Relaxed structures from a DFT study of these cases:
- bulk polar (Pca21) Hf0.5Zr0.5O2; ordered alloy, stress-free
- bulk rock-salt TaN; stress-free
- a shorted capacitor of polar (Pca21) Hf0.5Zr0.5O2 (001) between Ta-ended TaN(111) electrodes; 8 cation planes thick, ordered alloy, rock-salt TaN strained to fit the film, abrupt single-domain model

They can include metastable forms, forms that only their symmetry keeps from distorting, and reference structures, such as a clean host or a free molecule. Many lattices were held, and may come from another functional. Learned potentials proposed many of the starting structures, and made any amorphous part.

A periodic stack of film and electrode (24 Hf, 30 N, 95 O, 40 Ta and 24 Zr atoms), relaxed in r2SCAN+rVV10 with its third lattice vector free:
213
Lattice="5.2453 0 0 0.0046 15.1053 0 1.7453 2.1388 31.009" pbc="T T T"
Zr 2.606 7.98 0.029
Hf 5.233 5.331 0.123
O 3.451 1.254 0.649
O 0.808 1.958 0.665
O 3.481 6.338 0.737
O 0.863 6.983 0.697
O 3.456 11.285 0.655
O 0.809 11.984 0.671
O 4.125 3.926 1.132
O 1.474 9.349 1.131
O 4.1 13.951 1.061
O 1.448 14.425 1.057
O 1.507 4.324 1.19
O 4.14 8.952 1.188
Zr 2.865 0.254 2.431
Hf 0.246 13.021 2.419
Hf 0.258 2.935 2.478
Zr 2.884 5.302 2.525
Hf 0.264 8.013 2.505
Zr 2.886 10.351 2.481
O 4.633 1.243 3.137
O 2.014 1.972 3.122
O 4.685 6.268 3.145
O 2.006 12.061 3.113
O 2.03 7.031 3.153
O 4.644 11.33 3.158
O 3.958 3.907 3.702
O 1.309 4.32 3.716
O 3.96 8.952 3.718
O 1.313 9.382 3.71
O 3.942 13.986 3.655
O 1.296 14.398 3.655
Zr 2.541 2.928 5.005
Hf 5.174 5.281 5.006
Zr 2.542 7.985 5.023
Hf 5.157 10.327 5.007
Zr 2.537 13.011 4.978
Hf 5.162 15.345 4.968
O 3.393 1.199 5.619
O 0.756 1.96 5.637
O 3.39 6.237 5.613
O 3.383 11.278 5.624
O 0.765 12.04 5.648
O 0.761 7.006 5.659
O 4.108 3.902 6.232
O 1.464 4.321 6.234
O 1.454 9.369 6.247
O 4.109 13.967 6.212
O 1.463 14.398 6.209
O 4.103 8.942 6.251
Hf 5.503 2.949 7.51
Zr 2.88 5.295 7.523
Hf 5.507 8 7.529
Zr 2.881 10.332 7.538
Hf 5.506 13.024 7.506
Zr 2.885 15.353 7.511
O 2.041 1.996 8.118
O 2.041 7.041 8.136
O 2.037 12.075 8.13
O 4.661 1.225 8.156
O 4.668 6.265 8.154
O 4.668 11.297 8.157
O 1.324 14.404 8.749
O 3.967 3.909 8.751
O 1.321 4.33 8.751
O 3.97 8.943 8.776
O 1.322 9.374 8.781
O 3.968 13.972 8.753
Zr 2.552 2.934 10.028
Hf 5.171 5.285 10.024
Zr 2.538 13.006 10.046
Hf 5.167 15.339 10.027
Zr 2.54 7.99 10.058
Hf 5.153 10.316 10.055
O 3.389 1.19 10.646
O 0.757 1.973 10.647
O 3.384 6.233 10.635
O 3.364 11.252 10.636
O 0.738 12.061 10.649
O 0.757 7.016 10.676
O 4.111 3.902 11.269
O 1.468 4.326 11.26
O 4.087 8.932 11.311
O 1.448 9.373 11.309
O 4.102 13.963 11.284
O 1.452 14.403 11.286
Hf 5.52 2.947 12.517
Zr 2.887 5.299 12.539
Hf 5.513 8.009 12.566
Zr 2.878 10.334 12.601
Hf 5.505 13.005 12.556
Zr 2.903 15.333 12.557
O 2.07 2.004 13.115
O 4.69 6.245 13.15
O 4.706 11.233 13.116
O 2.071 12.122 13.087
O 4.694 1.213 13.171
O 2.052 7.042 13.16
O 3.996 3.902 13.787
O 1.341 4.319 13.773
O 1.323 9.372 13.85
O 3.984 13.951 13.817
O 1.345 14.411 13.825
O 3.984 8.904 13.851
Zr 2.593 2.903 15
Hf 5.178 5.294 15.016
Zr 2.53 7.962 15.104
Hf 5.098 10.296 15.094
Zr 2.482 13.019 15.086
Hf 5.159 15.332 15.065
O 3.276 11.201 15.45
O 5.918 12.088 15.523
O 3.408 1.19 15.616
O 3.414 6.23 15.629
O 6.078 1.941 15.673
O 5.989 7.01 15.682
O 1.479 4.327 16.287
O 4.028 13.948 16.342
O 4.146 3.914 16.364
O 1.35 9.368 16.386
O 1.348 14.458 16.435
O 3.976 8.885 16.463
Hf 5.645 2.965 17.476
Zr 2.751 10.397 17.548
Hf 5.428 13.002 17.532
Zr 2.904 5.172 17.562
Hf 5.547 8.039 17.613
Zr 2.974 15.216 17.673
O 4.677 11.11 17.824
O 2.102 12.349 17.841
O 4.297 1.618 18.113
O 1.847 6.786 18.089
O 1.705 1.643 18.519
O 4.505 6.46 18.565
Ta 4.615 11.034 19.862
Ta 1.982 12.466 19.909
Ta 1.767 3.466 20.015
Ta 4.33 1.941 20.095
Ta 4.363 4.961 20.146
Ta 1.854 6.476 20.106
Ta 1.86 9.495 20.233
Ta 4.409 13.967 20.238
Ta 4.347 7.92 20.264
Ta 1.727 15.511 20.252
N 5.261 9.532 21.297
N 5.422 12.426 21.283
N 5.271 3.416 21.354
N 5.411 6.418 21.351
N 5.212 15.58 21.424
N 2.591 1.952 21.515
N 2.575 4.895 21.525
N 2.635 11.04 21.494
N 2.555 14.028 21.528
N 2.532 7.96 21.594
Ta 3.578 6.456 22.668
Ta 5.937 7.985 22.726
Ta 3.617 9.503 22.72
Ta 5.951 11.004 22.729
Ta 3.626 12.529 22.731
Ta 5.936 13.966 22.733
Ta 5.934 1.951 22.818
Ta 3.616 3.36 22.815
Ta 5.956 4.888 22.778
Ta 3.568 15.542 22.804
N 1.751 6.463 23.862
N 1.748 9.495 23.87
N 1.756 12.51 23.91
N 1.722 15.499 23.942
N 1.766 3.419 23.955
N 4.184 4.96 24.161
N 4.217 7.974 24.171
N 4.207 10.999 24.175
N 4.217 14.003 24.232
N 4.233 1.879 24.318
Ta 5.27 6.448 25.318
Ta 2.369 7.978 25.297
Ta 2.363 11 25.349
Ta 2.372 1.916 25.419
Ta 5.244 3.485 25.387
Ta 2.358 4.976 25.36
Ta 5.282 9.498 25.351
Ta 5.268 12.482 25.416
Ta 2.367 14.006 25.405
Ta 5.281 15.446 25.432
N 3.39 9.488 26.743
N 3.357 3.479 26.784
N 3.353 6.445 26.754
N 5.972 7.944 26.798
N 3.359 12.469 26.798
N 3.37 15.453 26.78
N 5.975 1.967 26.86
N 5.955 4.958 26.864
N 5.985 10.995 26.876
N 5.985 13.947 26.932
Ta 5.061 6.481 28.142
Ta 2.511 7.976 28.093
Ta 5.1 3.469 28.226
Ta 2.452 4.944 28.206
Ta 5.141 9.468 28.154
Ta 2.503 10.945 28.18
Ta 2.525 13.967 28.235
Ta 5.099 15.543 28.2
Ta 2.504 17.016 28.19
Ta 5.106 12.478 28.264
O 6.062 7.926 29.365
O 5.9 5.077 29.497
O 3.22 6.504 29.54
O 3.322 12.365 29.542
O 5.954 10.923 29.575
Zr 4.302 15.105 30.943
Hf 6.924 2.415 30.959
Zr 4.261 5.004 30.957
Hf 6.9 12.511 30.965
